Relaxed point defects in ZnMoN2 (P63mc)

Each is one defect in a periodic cell, named by the atoms that it adds and removes. Nearby atoms may have rearranged, and its site needn't be the most stable one. Unless it was free, the lattice is the bulk crystal's, which may come from another functional.

V in place of one Mo atom (Mo45N92VZn46, charge -1), relaxed in r2SCAN:
184
Lattice="11.6608 5.0493 0 -2.9152 5.0493 -11.4091 -4.3728 12.6232 0" pbc="T T T"
Zn -2.917 6.734 -11.364
Zn -0.023 6.723 -11.402
Zn -4.351 9.246 -11.405
Zn -1.479 9.244 -11.401
Zn 1.445 9.253 -11.407
Zn -0.006 11.777 -11.406
Zn 2.919 11.78 -11.408
Zn 5.85 11.771 -11.403
Zn -1.453 14.303 -11.407
Zn 1.462 14.307 -11.407
Zn -2.915 16.831 -11.408
Zn -5.829 16.858 -11.402
Zn 2.915 21.909 -11.403
N -1.475 5.9 -10.118
N -2.916 8.398 -10.118
N -0.004 8.414 -10.128
N 2.91 8.412 -10.129
N 5.827 8.415 -10.129
N -4.371 10.942 -10.128
N -1.46 10.94 -10.127
N 1.456 10.939 -10.128
N 4.371 10.935 -10.129
N 7.301 10.949 -10.119
N -2.914 13.466 -10.128
N 0.001 13.463 -10.126
N 2.916 13.464 -10.128
N 5.832 13.464 -10.13
N -4.371 15.991 -10.128
N -1.455 15.988 -10.127
N 1.459 15.989 -10.126
N 4.374 15.991 -10.129
N -2.918 18.51 -10.128
N -0.003 18.513 -10.127
N 2.914 18.516 -10.129
N 5.831 18.517 -10.129
N 4.372 21.043 -10.129
V -2.916 6.731 -8.792
Mo -0.013 6.732 -8.793
Mo 2.91 6.73 -8.792
Mo -1.464 9.246 -8.793
Mo 1.453 9.253 -8.793
Mo 4.371 9.255 -8.793
Mo 7.292 9.266 -8.794
Mo -2.915 11.781 -8.791
Mo -0.001 11.778 -8.791
Mo 2.916 11.779 -8.793
Mo 5.84 11.781 -8.794
Mo -4.374 14.309 -8.792
Mo -1.457 14.306 -8.791
Mo 1.458 14.304 -8.792
Mo 4.375 14.304 -8.794
Mo 7.292 14.296 -8.794
Mo -5.838 16.84 -8.793
Mo -2.917 16.83 -8.791
Mo 0 16.83 -8.792
Mo 2.915 16.832 -8.793
Mo 5.832 16.83 -8.794
Mo 1.457 19.358 -8.792
Mo 4.372 19.359 -8.794
N -1.492 5.91 -7.609
N 1.449 5.889 -7.581
N -2.918 8.379 -7.61
N -0.008 8.413 -7.583
N 2.909 8.413 -7.583
N 5.828 8.42 -7.582
N 8.742 8.422 -7.583
N -4.371 10.938 -7.582
N -1.463 10.938 -7.581
N 1.455 10.938 -7.582
N 4.374 10.937 -7.583
N 7.317 10.959 -7.611
N -2.917 13.469 -7.581
N -0.001 13.464 -7.581
N 2.915 13.464 -7.583
N 5.833 13.462 -7.584
N -4.376 15.995 -7.582
N -1.458 15.99 -7.581
N 1.458 15.99 -7.582
N 4.373 15.991 -7.584
N -0.004 18.515 -7.581
N 2.913 18.516 -7.583
N 5.829 18.516 -7.584
Zn -0.003 3.366 -5.704
Zn -1.466 5.897 -5.731
Zn 1.454 5.886 -5.705
Zn 4.372 5.892 -5.704
Zn -2.911 8.408 -5.733
Zn -0.002 8.415 -5.708
Zn 2.914 8.41 -5.706
Zn 5.829 8.42 -5.705
Zn 8.743 8.423 -5.707
Zn -4.37 10.936 -5.705
Zn -1.464 10.94 -5.704
Zn 1.454 10.939 -5.706
Zn 4.377 10.933 -5.707
Zn 7.299 10.947 -5.733
Zn -2.919 13.463 -5.702
Zn -0.005 13.469 -5.703
Zn 2.917 13.464 -5.706
Zn 5.838 13.461 -5.708
Zn -1.457 15.99 -5.702
Zn 1.46 15.993 -5.705
Zn 4.378 15.99 -5.707
Zn 2.915 18.52 -5.706
Zn 5.831 18.514 -5.705
N -1.456 4.208 -4.421
N 1.459 4.204 -4.417
N 0.001 6.731 -4.422
N 2.916 6.731 -4.419
N 5.831 6.733 -4.421
N 8.748 6.734 -4.421
N -1.457 9.258 -4.422
N 1.459 9.257 -4.421
N 4.371 9.255 -4.419
N 7.288 9.26 -4.422
N -2.916 11.785 -4.416
N 0 11.784 -4.421
N 2.916 11.781 -4.423
N 5.833 11.78 -4.424
N 8.748 11.783 -4.424
N -4.373 14.306 -4.415
N -1.459 14.307 -4.418
N 1.459 14.308 -4.423
N 4.375 14.307 -4.423
N 7.292 14.306 -4.422
N 0.001 16.831 -4.42
N 2.918 16.833 -4.423
N 5.833 16.833 -4.419
Mo -0.002 3.364 -3.083
Mo 2.914 3.366 -3.084
Mo -1.459 5.892 -3.094
Mo 1.457 5.891 -3.087
Mo 4.374 5.892 -3.086
Mo 7.289 5.893 -3.088
Mo -2.915 8.415 -3.094
Mo -0.001 8.416 -3.089
Mo 2.915 8.416 -3.087
Mo 5.831 8.417 -3.088
Mo 8.747 8.417 -3.088
Mo -1.458 10.941 -3.087
Mo 1.458 10.941 -3.088
Mo 4.374 10.941 -3.089
Mo 7.289 10.942 -3.094
Mo -2.919 13.467 -3.081
Mo 0 13.466 -3.086
Mo 2.916 13.465 -3.089
Mo 5.832 13.464 -3.09
Mo 1.458 15.99 -3.088
Mo 4.374 15.99 -3.088
Mo 7.288 15.991 -3.086
Mo 5.833 18.517 -3.083
N -0.002 1.684 -1.86
N -1.46 4.212 -1.878
N 1.458 4.209 -1.875
N 4.374 4.208 -1.877
N 7.288 4.207 -1.879
N -0.001 6.733 -1.88
N 2.915 6.732 -1.877
N 5.83 6.733 -1.878
N 8.743 6.734 -1.876
N -1.458 9.256 -1.88
N 1.458 9.257 -1.878
N 4.373 9.258 -1.877
N 7.288 9.26 -1.88
N -2.914 11.779 -1.875
N 0.002 11.781 -1.878
N 2.917 11.781 -1.878
N 5.832 11.782 -1.88
N 8.745 11.783 -1.882
N -1.456 14.306 -1.875
N 1.459 14.306 -1.878
N 4.373 14.305 -1.879
N 7.289 14.305 -1.88
N 5.829 16.829 -1.876
Zn 7.287 4.204 0.001
Zn -0.002 6.727 0
Zn -1.457 9.261 0
Zn 7.298 9.255 0.001
Zn 2.917 11.782 0.001
Zn 5.832 11.786 0
Zn 8.75 11.783 -0.001
Zn 1.448 14.304 0.001
Zn 4.37 14.311 0.001
Zn 7.287 14.324 0

One N vacancy (Mo24N47Zn24, net moment 1 μB), relaxed in r2SCAN:
95
Lattice="-8.7456 -5.0493 0 8.7456 -5.0493 0 0 0 11.4091" pbc="T T T"
Zn -2.91 -8.414 0.004
Zn 2.91 -8.414 0.004
Zn -1.457 -5.896 0.004
Zn 1.457 -5.896 0.004
Zn -1.454 -0.838 0.004
Zn 1.454 -0.838 0.004
N -5.829 -6.732 1.288
N -2.915 -6.732 1.291
N 0 -6.73 1.287
N 2.915 -6.732 1.291
N 5.829 -6.732 1.288
N -7.286 -4.209 1.287
N -4.373 -4.209 1.288
N -1.456 -4.207 1.288
N 1.456 -4.207 1.288
N 4.373 -4.209 1.288
N 7.286 -4.209 1.287
N 0 -1.683 1.291
Mo 0 -8.415 2.611
Mo -7.288 -5.888 2.624
Mo -4.372 -5.892 2.621
Mo -1.455 -5.892 2.624
Mo 1.455 -5.892 2.624
Mo 4.372 -5.892 2.621
Mo 7.288 -5.888 2.624
Mo -5.832 -3.368 2.624
Mo -2.915 -3.366 2.62
Mo 0 -3.365 2.621
Mo 2.915 -3.366 2.62
Mo 5.832 -3.368 2.624
N -1.452 -9.254 3.834
N 1.452 -9.254 3.834
N -2.913 -6.734 3.829
N 0 -6.739 3.834
N 2.913 -6.734 3.829
N -4.371 -4.209 3.829
N -1.458 -4.206 3.829
N 1.458 -4.206 3.829
N 4.371 -4.209 3.829
N -2.917 -1.684 3.829
N 0 -1.681 3.829
N 2.917 -1.684 3.829
Zn -1.348 -9.194 5.728
Zn 1.348 -9.194 5.728
Zn 0 -6.859 5.728
Zn -5.841 -6.719 5.707
Zn -2.917 -6.732 5.704
Zn 2.917 -6.732 5.704
Zn 5.841 -6.719 5.707
Zn -4.39 -4.205 5.707
Zn -1.452 -4.224 5.707
Zn 1.452 -4.224 5.707
Zn 4.39 -4.205 5.707
Zn 0 -1.685 5.704
N -2.894 -8.419 6.985
N 2.894 -8.419 6.985
N -7.295 -5.87 6.985
N -4.372 -5.891 6.988
N -1.444 -5.908 6.985
N 1.444 -5.908 6.985
N 4.372 -5.891 6.988
N 7.295 -5.87 6.985
N -2.915 -3.366 6.987
N 0 -3.365 6.988
N 2.915 -3.366 6.987
Mo -2.906 -6.738 8.315
Mo 0 -6.719 8.33
Mo 2.906 -6.738 8.315
Mo -7.276 -4.214 8.33
Mo -4.373 -4.207 8.318
Mo -1.458 -4.208 8.318
Mo 1.458 -4.208 8.318
Mo 4.373 -4.207 8.318
Mo 7.276 -4.214 8.33
Mo -2.915 -1.683 8.318
Mo 0 -1.673 8.315
Mo 2.915 -1.683 8.318
N 0 -8.415 9.519
N -4.371 -5.892 9.526
N -1.459 -5.889 9.537
N 1.459 -5.889 9.537
N 4.371 -5.892 9.526
N -5.828 -3.366 9.537
N -2.915 -3.366 9.529
N 0 -3.364 9.526
N 2.915 -3.366 9.529
N 5.828 -3.366 9.537
N -1.459 -0.844 9.537
N 1.459 -0.844 9.537
Zn 0 -8.415 11.396
Zn -4.372 -5.891 11.406
Zn 4.372 -5.891 11.406
Zn -2.915 -3.366 11.408
Zn 0 -3.365 11.406
Zn 2.915 -3.366 11.408
